Relaxed point defects in AuLuO2 (R-3m)

Each is one defect in a periodic cell, named by the atoms that it adds and removes. Nearby atoms may have rearranged, and its site needn't be the most stable one. Unless it was free, the lattice is the bulk crystal's, which may come from another functional.

One O vacancy (Au16Lu16O31, charge +2), loosely relaxed in r2SCAN:
63
Lattice="6.8924 -3.9793 -6.0742 0 7.9586 -6.0742 6.8924 3.9793 6.0742" pbc="T T T"
Lu 4.993 2.856 -8.737
Lu 8.78 2.858 -8.745
O 5.295 4.966 -8.251
O 8.485 4.964 -8.249
O 6.889 1.986 -8.09
Au 7.019 -2.879 -6.228
Au 5.269 4.961 -6.195
Au 8.512 4.965 -6.192
Au 1.749 5.015 -6.08
Au 12.025 5.007 -6.078
Au 6.89 7.93 -6.074
Au 6.895 1.992 -6.03
Au 3.362 7.867 -6.025
Au 10.402 7.856 -6.015
O 5.232 4.959 -4.162
O 8.551 4.96 -4.158
O 5.127 -0.908 -4.091
O 8.668 -0.882 -4.077
O 6.89 7.981 -4.061
O 3.432 1.883 -4.036
O 10.34 1.882 -4.035
O 6.9 1.956 -3.994
O 1.73 5.115 -4.049
O 12.055 5.118 -4.046
O 3.355 7.851 -3.994
O 10.417 7.851 -3.984
Lu 3.469 3.943 -3.269
Lu 10.317 3.947 -3.264
Lu 6.895 -1.836 -3.149
Lu 5.2 6.936 -3.113
Lu 8.576 6.936 -3.099
Lu 1.706 0.961 -2.953
Lu 12.077 0.961 -2.956
Lu 6.892 3.97 -2.999
Lu 6.887 9.937 -2.963
Lu 5.139 1.014 -2.932
Lu 8.648 1.02 -2.894
O 1.756 3.081 -2.068
O 12.039 3.059 -2.083
O 3.438 -0.075 -1.978
O 10.352 -0.078 -1.967
O 6.887 -0.047 -2.024
O 5.111 3.03 -2.041
O 8.677 3.045 -2.033
O 3.605 5.806 -2.002
O 10.172 5.805 -1.998
O 6.884 5.969 -2.027
O 5.121 8.899 -2.034
O 8.653 8.909 -2.034
Au 5.132 3.001 -0.002
Au 8.649 3.013 0.005
Au 12.001 3.099 -0.045
Au 1.816 3.167 -0.027
Au 3.511 5.777 0.02
Au 10.252 5.791 0.021
Au 6.884 5.949 0.011
O 5.175 2.97 2.032
O 8.599 2.977 2.038
O 6.896 5.935 2.05
Lu 6.892 7.978 2.898
Lu 3.444 1.96 2.972
Lu 10.336 1.962 2.962
O 6.879 3.909 4.122

One O vacancy (Au16Lu16O31, charge +1, atomic moments summing to 0.7 μB), loosely relaxed in r2SCAN:
63
Lattice="6.8924 -3.9793 -6.0742 0 7.9586 -6.0742 6.8924 3.9793 6.0742" pbc="T T T"
O 6.897 2.035 -8.163
O 5.238 4.967 -8.207
O 8.548 4.962 -8.213
Au 5.213 4.965 -6.157
Au 8.576 4.96 -6.163
Au 5.21 -1.017 -6.095
Au 8.578 -1.01 -6.092
Au 6.897 2.013 -6.105
Au 1.747 4.989 -6.092
Au 12.038 4.997 -6.081
Au 3.38 7.902 -6.074
Au 10.394 7.9 -6.068
Au 6.889 7.964 -6.06
Au 6.946 -3.515 -5.592
O 5.158 -0.931 -4.069
O 8.631 -0.921 -4.067
O 6.893 1.961 -4.066
O 1.736 5.015 -4.066
O 5.173 4.978 -4.121
O 8.61 4.975 -4.126
O 12.047 5.028 -4.055
O 3.434 1.943 -4.036
O 10.352 1.94 -4.038
O 3.439 7.908 -4.049
O 10.359 7.902 -4.043
O 6.884 7.996 -4.037
Lu 6.895 -1.883 -3.078
Lu 10.328 3.95 -3.133
Lu 3.455 3.951 -3.126
Lu 6.892 3.973 -3.092
Lu 5.196 6.96 -3.058
Lu 8.583 6.96 -3.08
Lu 5.151 1.013 -2.986
Lu 8.635 1.017 -2.979
Lu 1.833 6.903 -2.923
Lu 11.943 6.897 -2.881
Lu 6.89 9.987 -2.919
O 12.075 3.015 -2.052
O 6.895 5.946 -2.052
O 3.437 -0.051 -2.022
O 10.346 -0.05 -2.016
O 6.892 0.001 -2.017
O 1.709 3.013 -2.05
O 5.165 3.021 -2.042
O 8.622 3.026 -2.042
O 3.491 5.917 -2.02
O 10.272 5.911 -2.015
O 5.121 8.941 -2.031
O 8.659 8.936 -2.041
Au 5.172 3.004 -0.005
Au 8.611 3.005 -0.005
Au 3.467 5.908 0.012
Au 6.893 5.945 -0.017
Au 10.309 5.907 0.015
O 5.195 2.982 2.026
O 8.586 2.979 2.025
O 6.89 5.955 2.013
Lu 3.45 1.987 2.942
Lu 10.334 1.984 2.939
Lu 6.892 7.959 2.943
Lu 5.211 4.945 3.113
Lu 8.573 4.944 3.107
O 6.893 3.989 4.138

One Lu vacancy (Au16Lu15O32, charge -3), relaxed in r2SCAN:
63
Lattice="6.8924 -3.9793 -6.0742 0 7.9586 -6.0742 6.8924 3.9793 6.0742" pbc="T T T"
O 6.897 3.974 -10.134
O 6.889 2.014 -8.159
O 5.197 4.959 -8.166
O 8.589 4.963 -8.16
Au 5.166 -0.985 -6.078
Au 6.89 1.887 -6.136
Au 1.726 4.968 -6.074
Au 5.085 5.025 -6.143
Au 8.7 5.029 -6.137
Au 0 7.955 -6.073
Au 3.45 7.957 -6.073
O 6.893 1.71 -4.161
O 4.931 5.109 -4.169
O 8.853 5.112 -4.164
O 3.427 1.975 -4.056
O 10.354 1.977 -4.057
O 6.894 7.981 -4.059
O 5.147 -0.996 -4.05
O 8.639 -0.995 -4.05
O 1.71 4.961 -4.047
O 12.075 4.957 -4.05
O 3.45 7.975 -4.046
O 10.332 7.977 -4.047
Lu 6.893 -1.967 -3.091
Lu 12.041 6.95 -3.08
Lu 1.745 6.95 -3.066
Lu 1.743 1.005 -2.99
Lu 12.04 1.005 -2.997
Lu 5.211 1.066 -3.033
Lu 8.573 1.066 -3.031
Lu 3.531 3.978 -3.043
Lu 10.253 3.979 -3.041
Lu 5.213 6.888 -3.044
Lu 8.574 6.888 -3.036
Lu 6.891 9.923 -2.99
O 3.453 -0.023 -2.026
O 6.892 -0.027 -2.017
O 10.332 -0.023 -2.027
O 1.709 3.001 -2.029
O 12.074 3 -2.03
O 3.433 5.975 -2.016
O 10.357 5.977 -2.017
O 5.146 8.952 -2.029
O 8.637 8.954 -2.027
O 4.928 2.847 -1.912
O 8.857 2.846 -1.91
O 6.89 6.248 -1.911
Au 6.894 0 -0.001
Au 10.335 -0.001 0
Au 1.726 2.995 -0.003
Au 3.445 5.969 0
Au 10.337 5.969 0
Au 5.165 8.945 -0.002
Au 5.086 2.937 0.062
Au 8.701 2.935 0.064
Au 6.891 6.071 0.063
O 5.197 2.997 2.084
O 8.586 2.999 2.087
O 6.893 5.936 2.085
Lu 3.446 1.989 3.034
Lu 10.337 1.989 3.034
Lu 6.892 7.956 3.033
O 6.889 3.978 4.063

One Au vacancy (Au15Lu16O32, charge -1), relaxed in r2SCAN:
63
Lattice="6.8924 -3.9793 -6.0742 0 7.9586 -6.0742 6.8924 3.9793 6.0742" pbc="T T T"
O 6.893 3.977 -10.085
Lu 5.216 3.01 -9.175
Lu 8.572 3.01 -9.173
Lu 6.894 5.915 -9.177
Lu 3.449 5.969 -9.108
O 6.893 1.967 -8.1
O 5.153 4.984 -8.101
O 8.634 4.984 -8.102
Au 5.157 -0.968 -6.076
Au 3.448 1.991 -6.078
Au 6.894 1.974 -6.076
Au 5.158 4.979 -6.077
Au 8.632 4.98 -6.077
O 5.161 -0.99 -4.053
O 8.629 -0.991 -4.052
O 1.723 4.964 -4.054
O 12.066 4.963 -4.055
O 3.455 7.968 -4.053
O 10.333 7.967 -4.055
O 3.445 1.988 -4.046
O 6.895 1.991 -4.046
O 10.345 1.988 -4.045
O 5.173 4.973 -4.048
O 8.616 4.973 -4.047
O 6.895 7.964 -4.047
Lu 5.168 0.99 -3.038
Lu 8.621 0.989 -3.037
Lu 0.003 3.979 -3.037
Lu 3.442 3.98 -3.04
Lu 6.894 3.979 -3.041
Lu 10.348 3.979 -3.038
Lu 5.168 6.97 -3.041
Lu 8.621 6.97 -3.04
Lu 3.449 9.949 -3.032
O 3.456 -0.004 -2.022
O 6.895 -0.009 -2.036
O 10.336 -0.003 -2.024
O 1.726 2.993 -2.024
O 5.174 2.987 -2.033
O 8.615 2.986 -2.033
O 12.066 2.992 -2.024
O 3.441 5.973 -2.036
O 6.894 5.966 -2.034
O 10.348 5.973 -2.036
O 5.168 8.95 -2.026
O 8.623 8.95 -2.026
Au 3.475 0.003 0
Au 6.892 -0.003 -0.004
Au 10.312 0.002 -0.002
Au 1.74 3.011 0
Au 5.155 2.977 -0.004
Au 8.633 2.977 -0.004
Au 3.446 5.968 -0.004
Au 6.894 5.987 -0.005
Au 5.161 8.924 -0.004
Au 8.627 8.928 -0.003
O 5.149 2.973 2.021
O 8.644 2.973 2.02
O 6.897 5.996 2.019
Lu 6.897 2.042 3.083
Lu 5.218 4.95 3.085
Lu 8.576 4.95 3.088
O 6.897 3.98 3.993

One interstitial O atom (Au16Lu16O33, charge -2), loosely relaxed in r2SCAN:
65
Lattice="6.8924 -3.9793 -6.0742 0 7.9586 -6.0742 6.8924 3.9793 6.0742" pbc="T T T"
O 6.515 3.768 -10.126
Lu 6.901 0.051 -9.116
Lu 3.494 5.952 -9.12
Lu 5.158 2.978 -8.733
O 7.006 1.997 -8.063
O 8.616 4.974 -8.133
O 5.23 5.07 -8.064
Au 8.617 -0.702 -6.084
Au 8.617 4.971 -6.138
Au 3.698 7.819 -6.079
Au 13.536 7.822 -6.08
Au 6.979 1.983 -6.024
Au 10.251 1.98 -6.025
Au 5.212 5.06 -6.025
Au 12.024 5.06 -6.027
Au 6.844 7.877 -6.025
Au 10.385 7.875 -6.027
O 5.16 -0.986 -4.109
O 8.617 -0.564 -4.056
O 1.723 4.962 -4.113
O 8.616 4.975 -4.106
O 3.826 7.747 -4.053
O 3.433 1.979 -4.005
O 6.949 1.958 -3.976
O 10.28 1.957 -3.976
O 5.174 5.044 -3.978
O 12.056 5.045 -3.979
O 6.838 7.917 -3.977
O 10.393 7.916 -3.979
Lu 7.023 -2.063 -3.394
Lu 1.725 7.112 -3.392
Lu 6.897 3.983 -3.132
Lu 10.336 3.982 -3.134
Lu 8.615 6.957 -3.129
Lu 5.204 0.961 -3.03
Lu 12.026 0.962 -3.03
Lu 3.438 4.027 -3.044
Lu 6.848 9.933 -3.047
Lu 1.724 0.996 -2.931
Lu 8.615 1.009 -2.663
Lu 5.182 6.955 -2.66
O 5.181 2.993 -2.072
O 12.052 2.993 -2.071
O 8.617 8.943 -2.074
O 6.844 -0.102 -1.99
O 10.385 -0.102 -1.991
O 3.474 -0.022 -2.027
O 1.723 3.024 -2.032
O 8.618 3.122 -1.977
O 7.012 5.9 -1.972
O 10.221 5.898 -1.977
O 3.335 5.972 -1.991
O 5.113 9.048 -1.992
Au 5.183 2.992 -0.053
Au 12.044 2.993 -0.052
Au 8.616 8.933 -0.056
Au 8.617 3.066 0.046
Au 10.275 5.925 0.046
Au 6.956 5.926 0.051
O 1.724 0.989 1.511
O 5.179 2.994 1.964
O 8.618 3.005 2.069
O 6.906 5.961 2.074
Lu 3.319 1.915 2.682
O 6.866 3.959 4.047

One interstitial O atom (Au16Lu16O33, charge -1, atomic moments summing to 0.9 μB), loosely relaxed in r2SCAN:
65
Lattice="6.8924 -3.9793 -6.0742 0 7.9586 -6.0742 6.8924 3.9793 6.0742" pbc="T T T"
O 6.548 3.778 -10.116
Lu 6.898 0.038 -9.121
Lu 3.482 5.95 -9.127
Lu 5.156 2.975 -8.739
O 8.614 4.969 -8.186
O 7.018 1.993 -8.066
O 5.233 5.076 -8.065
Au 8.609 4.974 -6.179
Au 3.693 7.807 -6.062
Au 13.542 7.804 -6.064
Au 8.618 -0.71 -6.04
Au 7.003 1.971 -6.028
Au 10.223 1.971 -6.03
Au 5.214 5.079 -6.029
Au 12.016 5.073 -6.031
Au 6.833 7.869 -6.026
Au 10.392 7.871 -6.027
O 5.149 -0.979 -4.112
O 1.724 4.944 -4.113
O 8.616 4.974 -4.14
O 8.618 -0.567 -4.034
O 3.424 1.973 -4.003
O 6.957 1.954 -3.982
O 10.273 1.954 -3.983
O 5.171 5.05 -3.984
O 12.061 5.05 -3.986
O 3.796 7.757 -4.041
O 6.828 7.912 -3.981
O 10.404 7.911 -3.982
Lu 6.983 -2.035 -3.367
Lu 1.725 7.067 -3.385
Lu 3.443 4.013 -3.05
Lu 6.902 3.986 -3.135
Lu 10.332 3.986 -3.138
Lu 8.617 6.952 -3.132
Lu 6.86 9.931 -3.054
Lu 5.199 0.971 -3.036
Lu 12.033 0.971 -3.036
Lu 1.725 0.992 -2.919
Lu 5.185 6.952 -2.663
Lu 8.615 1.024 -2.648
O 5.185 2.995 -2.073
O 12.048 2.996 -2.072
O 8.617 8.936 -2.076
O 6.839 -0.105 -1.99
O 10.39 -0.103 -1.99
O 3.481 -0.028 -2.009
O 1.725 3.027 -1.991
O 8.619 3.132 -1.976
O 7.012 5.9 -1.974
O 10.224 5.898 -1.979
O 3.324 5.968 -1.994
O 5.111 9.052 -1.994
Au 5.179 2.991 -0.056
Au 12.045 2.991 -0.056
Au 8.616 8.92 -0.058
Au 8.615 3.078 0.046
Au 6.959 5.925 0.05
Au 10.272 5.924 0.045
O 1.727 1.027 1.483
O 5.19 3 1.962
O 8.618 3.013 2.069
O 6.916 5.956 2.076
Lu 3.359 1.943 2.713
O 6.86 3.953 4.064

One interstitial Lu atom (Au16Lu17O32, charge +3), relaxed in r2SCAN:
65
Lattice="6.8924 -3.9793 -6.0742 0 7.9586 -6.0742 6.8924 3.9793 6.0742" pbc="T T T"
O 6.904 3.991 -10.207
Lu 8.581 2.981 -9.102
Lu 6.87 5.944 -9.091
Lu 3.397 5.919 -8.968
Lu 6.853 -0.038 -8.936
Lu 10.299 5.949 -8.771
O 6.777 2.073 -8.105
O 5.186 4.798 -8.107
O 8.511 4.916 -7.998
Au 8.593 0.307 -6.385
Au 4.508 7.177 -6.439
Au 3.505 2.016 -6.067
Au 6.695 2.149 -6.07
Au 5.185 4.672 -6.073
Au 8.551 4.94 -5.966
Au 5.105 -1.016 -5.941
Au 1.681 4.924 -5.949
O 8.698 -1.249 -4.206
O 3.263 8.169 -4.21
O 10.394 2.055 -4.11
O 5.142 4.833 -4.051
O 6.967 7.993 -4.112
O 3.486 2.013 -4.032
O 6.767 2.041 -4.044
O 12.072 4.832 -4.028
O 10.239 8.016 -4.036
O 5.073 -0.993 -3.899
O 1.68 4.895 -3.91
O 8.584 4.95 -3.939
Lu 8.611 0.956 -3.31
Lu 12.009 6.915 -3.251
Lu 5.13 6.984 -3.33
Lu 12.025 0.997 -3.012
Lu 6.875 9.916 -2.988
Lu 5.145 0.999 -2.932
Lu 3.429 3.961 -2.931
Lu 6.876 3.972 -2.885
Lu 10.314 3.952 -2.915
Lu 8.577 6.949 -2.937
O 7.017 0.013 -2.101
O 6.747 6.033 -2.053
O 3.519 6.09 -2.102
O 10.234 0.083 -2.033
O 8.595 2.835 -2.036
O 10.374 5.99 -2.023
O 5.182 8.814 -2.03
O 12.025 2.926 -1.895
O 5.129 2.967 -1.879
O 8.556 8.937 -1.903
O 3.232 0.245 -1.755
O 1.768 2.713 -1.802
Au 7.088 0.048 -0.06
Au 3.572 6.177 -0.059
Au 10.232 0.082 0.004
Au 8.615 2.871 -0.004
Au 6.775 6.031 -0.017
Au 5.189 8.786 0.01
Au 5.069 2.935 0.128
Lu 2.492 1.426 0.172
O 8.635 2.906 2.04
O 6.834 6.021 2.025
O 5.075 2.926 2.134
Lu 8.583 4.959 2.804
O 6.903 3.992 4.005
Au 6.881 3.985 6.01

One interstitial Lu atom (Au16Lu17O32, charge +2, atomic moments summing to 0.8 μB), loosely relaxed in r2SCAN:
65
Lattice="6.8924 -3.9793 -6.0742 0 7.9586 -6.0742 6.8924 3.9793 6.0742" pbc="T T T"
O 6.909 3.998 -10.214
Lu 8.586 2.982 -9.101
Lu 6.877 5.942 -9.067
Lu 6.866 -0.036 -8.894
Lu 3.404 5.931 -8.935
Lu 10.296 5.944 -8.761
O 6.767 2.101 -8.117
O 5.194 4.781 -8.109
O 8.515 4.902 -7.982
Au 4.458 7.132 -6.397
Au 8.501 0.288 -6.323
Au 3.488 2.013 -6.079
Au 6.667 2.207 -6.07
Au 5.227 4.646 -6.069
Au 8.558 4.935 -5.953
Au 5.111 -1.019 -5.927
Au 1.681 4.923 -5.941
O 8.701 -1.292 -4.157
O 3.259 8.18 -4.212
O 10.421 2.06 -4.106
O 6.977 8 -4.116
O 3.5 2.018 -4.043
O 6.74 2.073 -4.034
O 5.157 4.812 -4.044
O 12.083 4.83 -4.027
O 10.236 8.032 -4.038
O 5.078 -0.997 -3.885
O 1.674 4.897 -3.903
O 8.582 4.95 -3.928
Lu 8.606 0.957 -3.383
Lu 5.13 6.978 -3.367
Lu 12.01 6.916 -3.272
Lu 12.024 1.002 -3.005
Lu 6.878 9.915 -2.989
Lu 5.145 0.999 -2.919
Lu 10.32 3.947 -2.923
Lu 3.423 3.96 -2.912
Lu 6.877 3.97 -2.86
Lu 8.578 6.955 -2.942
O 7.026 0.027 -2.124
O 6.75 6.044 -2.057
O 3.532 6.087 -2.134
O 10.223 0.088 -2.044
O 8.605 2.826 -2.048
O 10.374 5.993 -2.04
O 5.189 8.807 -2.038
O 1.78 2.697 -1.865
O 12.023 2.928 -1.882
O 5.124 2.967 -1.862
O 8.555 8.936 -1.897
O 3.231 0.247 -1.782
Au 7.082 0.06 -0.076
Au 3.6 6.149 -0.076
Au 10.223 0.088 -0.004
Au 8.622 2.856 -0.012
Au 6.775 6.039 -0.017
Au 5.2 8.796 0.006
Au 5.063 2.936 0.143
Lu 2.469 1.45 0.163
O 8.643 2.891 2.035
O 6.825 6.034 2.028
O 5.076 2.929 2.148
Lu 8.591 4.965 2.773
O 6.912 3.993 3.998
Au 6.885 3.981 6.003

One interstitial Au atom (Au17Lu16O32, charge +1), relaxed in r2SCAN:
65
Lattice="6.8924 -3.9793 -6.0742 0 7.9586 -6.0742 6.8924 3.9793 6.0742" pbc="T T T"
O 6.745 3.865 -10.08
Lu 5.148 2.97 -8.837
O 8.613 4.989 -8.218
O 6.953 1.949 -8.057
O 5.187 5.055 -8.08
Au 8.614 4.985 -6.167
Au 8.622 -0.404 -6.052
Au 5.223 5.034 -6.05
Au 6.945 1.995 -6.028
Au 10.288 1.997 -6.029
Au 12.012 5.034 -6.049
Au 3.865 7.631 -6.04
Au 13.362 7.622 -6.041
Au 6.856 7.891 -6.035
Au 10.373 7.894 -6.033
O 5.182 -0.989 -4.134
O 1.724 5.003 -4.135
O 8.617 4.983 -4.128
O 8.616 -0.784 -4.019
O 3.355 1.928 -3.958
O 6.97 1.967 -3.998
O 10.262 1.967 -3.998
O 5.2 5.06 -4.021
O 12.035 5.061 -4.019
O 3.592 7.847 -4.006
O 6.838 7.884 -4.004
O 10.398 7.886 -4.002
Lu 6.883 -1.982 -3.14
Lu 5.182 0.989 -3.098
Lu 3.451 3.994 -3.147
Lu 6.91 3.99 -3.085
Lu 10.327 3.991 -3.087
Lu 1.723 6.946 -3.079
Lu 8.618 6.945 -3.056
Lu 5.194 6.949 -2.768
Lu 1.722 0.993 -2.748
Lu 8.616 1.025 -2.75
O 5.166 2.994 -2.103
O 12.07 2.993 -2.103
O 8.616 8.965 -2.109
O 3.586 -0.107 -1.988
O 6.836 -0.057 -1.992
O 10.395 -0.056 -1.99
O 8.62 3.088 -1.963
O 1.727 3.179 -1.998
O 3.389 5.93 -1.984
O 6.971 5.918 -1.952
O 10.266 5.916 -1.951
O 5.155 9.03 -2.005
Au 5.17 2.988 -0.082
Au 12.057 2.99 -0.083
Au 8.615 8.958 -0.086
Au 8.616 3.092 0.065
Au 6.973 5.908 0.078
Au 10.262 5.909 0.08
Au 1.715 1.051 0.214
O 5.155 2.989 1.941
O 8.614 3.1 2.096
O 6.982 5.906 2.114
Lu 3.454 1.997 2.938
Lu 6.883 1.977 2.92
Lu 10.349 1.98 2.922
Lu 6.892 7.972 2.93
Lu 5.157 4.966 2.979
O 6.753 3.867 4.084

O in place of one Lu atom (Au16Lu15O33, charge -3), loosely relaxed in r2SCAN:
64
Lattice="6.8924 -3.9793 -6.0742 0 7.9586 -6.0742 6.8924 3.9793 6.0742" pbc="T T T"
Au 6.878 4.001 -12.105
O 6.875 3.974 -10.103
Lu 5.131 3.018 -9.047
O 6.896 1.986 -8.249
O 5.195 5.05 -8.18
O 8.573 5.029 -8.185
Au 6.894 1.709 -6.292
Au 5.096 5.07 -6.155
Au 8.674 5.064 -6.159
Au 8.599 -0.939 -6.12
Au 3.44 1.978 -6.055
Au 10.321 1.982 -6.06
Au 1.755 5.013 -6.111
Au 12.02 5.02 -6.099
Au 3.441 7.947 -6.061
Au 6.885 7.957 -6.06
Au 10.34 7.943 -6.05
O 6.897 1.242 -4.373
O 4.943 5.136 -4.178
O 8.825 5.141 -4.182
O 5.117 -0.939 -4.094
O 8.666 -0.941 -4.085
O 1.745 5.043 -4.095
O 12.027 5.063 -4.083
O 3.438 1.964 -4.037
O 10.327 1.957 -4.041
O 3.443 7.98 -4.041
O 6.888 8.02 -4.046
O 10.346 7.967 -4.03
O 6.887 2.451 -3.446
Lu 6.888 -1.921 -3.203
Lu 3.505 4.008 -3.094
Lu 10.267 4.006 -3.114
Lu 5.208 6.905 -3.041
Lu 8.567 6.904 -3.036
Lu 1.749 6.994 -3.026
Lu 1.739 1.044 -2.905
Lu 12.033 1.043 -2.918
Lu 5.188 1.096 -2.908
Lu 8.586 1.094 -2.893
Lu 6.886 9.948 -2.933
O 1.633 3.088 -2.083
O 12.134 3.086 -2.091
O 8.661 8.967 -2.051
O 6.885 -0.072 -2
O 3.458 -0.036 -2.008
O 10.322 -0.03 -1.997
O 3.435 5.986 -2.008
O 10.327 5.971 -2
O 5.117 8.964 -2.041
O 6.885 6.268 -1.906
O 4.674 2.839 -1.794
O 9.105 2.85 -1.795
Au 12.065 3.039 -0.055
Au 4.982 2.948 0.143
Au 8.788 2.957 0.144
Au 6.886 6.062 0.06
O 5.228 3.052 2.14
O 8.54 3.059 2.14
O 6.889 5.879 2.071
Lu 6.884 7.972 2.797
Lu 10.328 2.019 2.948
Lu 3.444 2.019 2.976
O 6.883 4.01 4.114

O in place of one Lu atom (Au16Lu15O33, charge -5), relaxed in r2SCAN:
64
Lattice="6.8924 -3.9793 -6.0742 0 7.9586 -6.0742 6.8924 3.9793 6.0742" pbc="T T T"
O 7.023 4.049 -10.11
Lu 6.865 5.975 -8.961
Lu 8.613 2.959 -8.948
O 6.814 1.969 -8.256
O 5.11 4.91 -8.265
O 8.664 5.007 -8.129
Au 8.506 -1.035 -6.17
Au 6.829 1.891 -6.226
Au 11.933 4.943 -6.193
Au 5.061 4.96 -6.234
Au 3.358 7.874 -6.17
Au 10.253 7.855 -6.193
Au 5.196 -0.987 -6.066
Au 3.672 2.103 -6.072
Au 1.746 4.993 -6.059
Au 8.766 5.063 -6.087
O 6.803 1.757 -4.234
O 12.001 4.894 -4.167
O 4.932 5.009 -4.241
O 10.236 7.929 -4.164
O 8.475 -1.077 -4.146
O 3.375 1.942 -4.061
O 10.364 1.992 -4.082
O 8.895 5.133 -4.12
O 3.3 7.878 -4.147
O 6.905 7.995 -4.08
O 5.186 -1.028 -4.044
O 1.701 5.006 -4.038
Lu 12.046 6.948 -3.449
Lu 8.557 1.009 -3.293
Lu 5.153 6.906 -3.303
Lu 5.177 1.046 -3.065
Lu 3.497 3.956 -3.079
Lu 11.947 1.008 -2.909
Lu 6.844 9.834 -2.873
Lu 10.084 4.062 -2.672
Lu 8.569 6.707 -2.676
O 10.247 -0.173 -2.159
O 4.96 8.951 -2.157
O 3.415 -0.084 -2.115
O 1.644 2.989 -2.114
O 3.485 5.942 -2.054
O 6.89 0.036 -2.049
O 12.081 3.029 -2.011
O 10.77 6.196 -2.011
O 8.679 8.945 -2.004
O 4.863 2.81 -1.911
O 9.012 2.376 -1.827
O 6.57 6.645 -1.835
O 8.671 5.017 -1.433
Au 0.043 0.028 0.031
Au 6.901 0.032 -0.019
Au 3.472 5.968 -0.023
Au 8.697 2.675 0.105
Au 5.075 2.93 0.056
Au 6.68 6.198 0.093
O 5.244 3.018 2.065
O 8.452 2.958 2.096
O 6.804 5.843 2.086
Lu 3.408 1.967 2.749
Lu 10.277 1.923 2.845
Lu 6.808 7.935 2.863
Lu 8.569 4.941 3.033
O 6.844 3.958 4.099

O in place of one Lu atom (Au16Lu15O33, charge -2, atomic moments summing to 0.9 μB), loosely relaxed in r2SCAN:
64
Lattice="6.8924 -3.9793 -6.0742 0 7.9586 -6.0742 6.8924 3.9793 6.0742" pbc="T T T"
Au 6.883 3.995 -12.116
O 6.88 3.974 -10.115
Lu 5.134 3.012 -9.071
O 6.894 1.988 -8.245
O 5.196 5.037 -8.173
O 8.572 5.022 -8.177
Au 6.897 1.72 -6.288
Au 5.078 5.088 -6.151
Au 8.69 5.082 -6.156
Au 8.613 -0.931 -6.118
Au 3.449 1.968 -6.058
Au 10.317 1.969 -6.062
Au 1.762 5.019 -6.113
Au 12.014 5.025 -6.103
Au 3.483 7.942 -6.053
Au 6.885 7.946 -6.06
Au 10.301 7.942 -6.046
O 6.893 1.262 -4.37
O 4.942 5.147 -4.181
O 8.825 5.15 -4.186
O 5.117 -0.941 -4.093
O 8.665 -0.941 -4.084
O 1.743 5.036 -4.099
O 12.029 5.052 -4.089
O 3.443 1.958 -4.043
O 10.323 1.956 -4.047
O 3.449 7.983 -4.038
O 6.884 8.01 -4.048
O 10.337 7.972 -4.031
O 6.885 2.454 -3.435
Lu 6.887 -1.927 -3.203
Lu 3.5 4.005 -3.111
Lu 10.269 4.008 -3.122
Lu 5.208 6.906 -3.019
Lu 8.564 6.907 -3.022
Lu 1.748 6.988 -3.035
Lu 6.886 9.949 -2.956
Lu 1.739 1.043 -2.91
Lu 12.033 1.043 -2.921
Lu 5.188 1.085 -2.91
Lu 8.585 1.09 -2.897
O 1.642 3.086 -2.077
O 12.125 3.084 -2.084
O 8.654 8.974 -2.051
O 6.887 -0.079 -1.999
O 3.46 -0.034 -1.995
O 10.317 -0.026 -1.989
O 3.428 5.975 -2.005
O 10.334 5.969 -2.002
O 5.123 8.971 -2.041
O 6.887 6.269 -1.892
O 4.676 2.841 -1.799
O 9.099 2.853 -1.799
Au 12.06 3.044 -0.052
Au 4.945 2.948 0.135
Au 8.821 2.957 0.135
Au 6.888 6.069 0.071
O 5.212 3.052 2.125
O 8.556 3.06 2.126
O 6.888 5.882 2.079
Lu 6.884 7.971 2.814
Lu 3.441 2.018 2.994
Lu 10.332 2.019 2.968
O 6.882 4.003 4.105

O in place of one Lu atom (Au16Lu15O33, charge -4, atomic moments summing to 0.9 μB), relaxed in r2SCAN:
64
Lattice="6.8924 -3.9793 -6.0742 0 7.9586 -6.0742 6.8924 3.9793 6.0742" pbc="T T T"
O 7.038 4.056 -10.151
Lu 8.617 2.969 -8.975
Lu 6.88 5.98 -9
O 6.798 2.012 -8.259
O 5.15 4.875 -8.274
O 8.643 4.998 -8.078
Au 5.034 4.929 -6.251
Au 6.795 1.901 -6.232
Au 3.696 2.092 -6.16
Au 10.344 2.024 -6.09
Au 5.175 -1.003 -6.047
Au 1.717 4.987 -6.036
Au 8.734 5.051 -6.031
O 6.777 1.726 -4.251
O 4.863 4.996 -4.272
O 12.008 4.867 -4.152
O 8.526 -1.076 -4.133
O 3.415 1.966 -4.13
O 10.356 2.046 -4.066
O 3.313 7.922 -4.132
O 6.946 7.966 -4.062
O 10.219 7.954 -4.141
O 5.164 -1.032 -4.026
O 1.686 4.997 -4.019
O 8.87 5.117 -4.048
Lu 12.07 6.961 -3.512
Lu 8.55 1.033 -3.298
Lu 5.162 6.884 -3.331
Lu 5.176 1.04 -3.036
Lu 11.97 1.011 -2.957
Lu 3.486 3.962 -3.035
Lu 6.853 9.862 -2.921
Lu 10.147 4.044 -2.707
Lu 8.574 6.77 -2.717
O 10.247 -0.095 -2.133
O 3.385 -0.048 -2.108
O 1.65 2.948 -2.112
O 3.48 5.963 -2.05
O 10.76 6.181 -2.086
O 5.032 8.899 -2.139
O 6.901 0.025 -2.044
O 12.066 3.009 -1.995
O 8.641 8.937 -1.983
O 8.85 2.529 -1.895
O 4.861 2.807 -1.903
O 6.6 6.356 -1.935
O 8.847 5.162 -1.176
Au 10.234 -0.056 -0.095
Au 3.346 -0.047 -0.084
Au 1.638 2.925 -0.087
Au 5.075 8.869 -0.103
Au 0.064 0.043 -0.014
Au 6.915 0 -0.01
Au 6.618 6.093 0.035
Au 8.631 2.665 0.072
Au 5.045 2.909 0.068
O 6.796 5.898 2.05
O 8.5 2.925 2.076
O 5.214 3.003 2.08
Lu 10.294 1.927 2.941
Lu 3.412 1.969 2.875
Lu 8.579 4.95 2.938
Lu 6.819 7.948 2.935
O 6.871 3.978 4.052
